Relaxed structures: Fm-3m LiF(100) on Pa-3 RuS2(100)

4 cells of LiF(100) on 1 of RuS2(100), with [01-1] along [010]; the film is strained by +0.1% and +0.1% in the plane and +0.1% along its normal. The learned potential PET-MAD placed the film on the substrate, for up to three pairs of terminations. DFT then relaxed up to 6 Å on each side of the interface, with the rest of the substrate held and the rest of the film rigid, and the same atoms of each slab alone.

The interface (36 F, 36 Li, 16 Ru and 32 S atoms), relaxed in r2SCAN+rVV10:
120
Lattice="5.6178 0 0 0 5.6178 0 0 0 53.76" pbc="T T F"
S 4.988 0.564 7.147
S 3.441 3.375 7.151
Ru 5.586 2.696 7.848
Ru 2.845 5.503 7.85
S 2.179 2.099 8.353
S 0.631 4.908 8.355
S 4.995 2.156 9.918
S 3.435 4.965 9.921
Ru 2.824 2.804 10.562
Ru 5.607 5.613 10.561
S 2.17 0.631 11.202
S 0.641 3.44 11.201
S 4.989 0.629 12.745
S 3.438 3.438 12.745
Ru 2.809 0 13.373
Ru 0 2.809 13.373
S 2.18 2.18 14.002
S 0.629 4.989 14.002
S 4.989 2.18 15.554
S 3.438 4.989 15.554
Ru 0 0 16.182
Ru 2.809 2.809 16.182
S 2.18 0.629 16.811
S 0.629 3.438 16.811
S 4.989 0.629 18.363
S 3.438 3.438 18.363
Ru 2.809 0 18.991
Ru 0 2.809 18.991
S 2.18 2.18 19.62
S 0.629 4.989 19.62
S 4.989 2.18 21.171
S 3.438 4.989 21.171
Ru 0 0 21.8
Ru 2.809 2.809 21.8
S 2.18 0.629 22.429
S 0.629 3.438 22.429
S 4.979 0.627 23.966
S 3.446 3.434 23.967
Ru 0.001 2.798 24.607
Ru 2.808 5.606 24.607
S 2.175 2.16 25.248
S 0.632 4.971 25.247
S 4.987 2.108 26.802
S 3.438 4.917 26.803
Ru 2.774 2.7 27.31
Ru 0.034 5.509 27.31
S 2.18 0.589 27.998
S 0.627 3.398 27.997
Li 2.786 0.457 30.694
F 4.192 1.875 30.651
Li 5.609 3.266 30.694
F 4.202 4.683 30.652
Li 5.608 0.467 30.81
F 1.387 1.861 30.751
Li 2.785 3.275 30.809
F 1.389 4.671 30.751
F 2.804 0.46 32.703
F 5.591 0.461 32.717
Li 1.389 1.864 32.705
Li 4.195 1.865 32.697
F 2.803 3.27 32.717
F 5.59 3.268 32.703
Li 1.387 4.673 32.705
Li 4.198 4.674 32.697
Li 2.795 0.458 34.69
Li 5.598 0.459 34.698
F 1.388 1.863 34.69
F 4.196 1.863 34.695
Li 2.794 3.268 34.698
Li 5.598 3.267 34.69
F 1.388 4.672 34.69
F 4.197 4.672 34.695
F 2.792 0.457 36.68
F 5.601 0.457 36.68
Li 1.388 1.862 36.68
Li 4.197 1.862 36.68
F 2.792 3.266 36.68
F 5.601 3.266 36.68
Li 1.388 4.671 36.68
Li 4.197 4.671 36.68
Li 2.792 0.457 38.666
Li 5.601 0.457 38.666
F 1.388 1.862 38.666
F 4.197 1.862 38.666
Li 2.792 3.266 38.666
Li 5.601 3.266 38.666
F 1.388 4.671 38.666
F 4.197 4.671 38.666
F 2.792 0.457 40.651
F 5.601 0.457 40.651
Li 1.388 1.862 40.651
Li 4.197 1.862 40.651
F 2.792 3.266 40.651
F 5.601 3.266 40.651
Li 1.388 4.671 40.651
Li 4.197 4.671 40.651
Li 2.792 0.457 42.637
Li 5.601 0.457 42.637
F 1.388 1.862 42.637
F 4.197 1.862 42.637
Li 2.792 3.266 42.637
Li 5.601 3.266 42.637
F 1.388 4.671 42.637
F 4.197 4.671 42.637
F 2.795 0.457 44.624
F 5.604 0.457 44.624
Li 1.392 1.863 44.635
Li 4.201 1.863 44.635
F 2.795 3.266 44.624
F 5.604 3.266 44.624
Li 1.392 4.672 44.635
Li 4.201 4.672 44.635
Li 2.794 0.455 46.567
Li 5.603 0.455 46.567
F 1.393 1.861 46.649
F 4.201 1.861 46.649
Li 2.794 3.264 46.567
Li 5.603 3.264 46.567
F 1.393 4.67 46.649
F 4.201 4.67 46.649

The strained slab of Fm-3m LiF(100) alone (36 F and 36 Li atoms), relaxed in r2SCAN+rVV10:
72
Lattice="5.6178 0 0 0 5.6178 0 0 0 30.24" pbc="T T F"
Li 5.598 0.45 7.21
Li 2.789 0.45 7.21
F 1.387 1.855 7.15
F 4.196 1.856 7.151
Li 2.79 3.259 7.209
Li 5.6 3.259 7.21
F 1.386 4.664 7.15
F 4.195 4.664 7.151
Li 1.385 1.855 9.149
Li 4.193 1.856 9.149
Li 1.384 4.664 9.15
Li 4.194 4.664 9.148
F 2.791 0.451 9.161
F 5.6 0.451 9.161
F 2.791 3.26 9.161
F 5.6 3.26 9.161
Li 5.6 0.45 11.147
Li 2.79 0.452 11.148
F 1.386 1.856 11.147
F 4.195 1.856 11.147
Li 2.788 3.261 11.147
Li 5.597 3.259 11.148
F 1.385 4.665 11.147
F 4.194 4.665 11.147
F 2.789 0.452 13.136
F 5.598 0.452 13.136
Li 1.385 1.857 13.136
Li 4.194 1.857 13.136
F 2.789 3.261 13.136
F 5.598 3.261 13.136
Li 1.385 4.666 13.136
Li 4.194 4.666 13.136
Li 2.789 0.452 15.122
Li 5.598 0.452 15.122
F 1.385 1.857 15.122
F 4.194 1.857 15.122
Li 2.789 3.261 15.122
Li 5.598 3.261 15.122
F 1.385 4.666 15.122
F 4.194 4.666 15.122
F 2.789 0.452 17.108
F 5.598 0.452 17.108
Li 1.385 1.857 17.108
Li 4.194 1.857 17.108
F 2.789 3.261 17.108
F 5.598 3.261 17.108
Li 1.385 4.666 17.108
Li 4.194 4.666 17.108
Li 2.789 0.452 19.093
Li 5.598 0.452 19.093
F 1.385 1.857 19.093
F 4.194 1.857 19.093
Li 2.789 3.261 19.093
Li 5.598 3.261 19.093
F 1.385 4.666 19.093
F 4.194 4.666 19.093
F 2.792 0.452 21.08
F 5.601 0.452 21.08
Li 1.389 1.858 21.091
Li 4.198 1.858 21.091
F 2.792 3.261 21.08
F 5.601 3.261 21.08
Li 1.389 4.667 21.091
Li 4.198 4.667 21.091
Li 2.791 0.45 23.023
Li 5.6 0.45 23.023
Li 2.791 3.259 23.023
Li 5.6 3.259 23.023
F 1.39 1.856 23.105
F 4.199 1.856 23.105
F 1.39 4.665 23.105
F 4.199 4.665 23.105
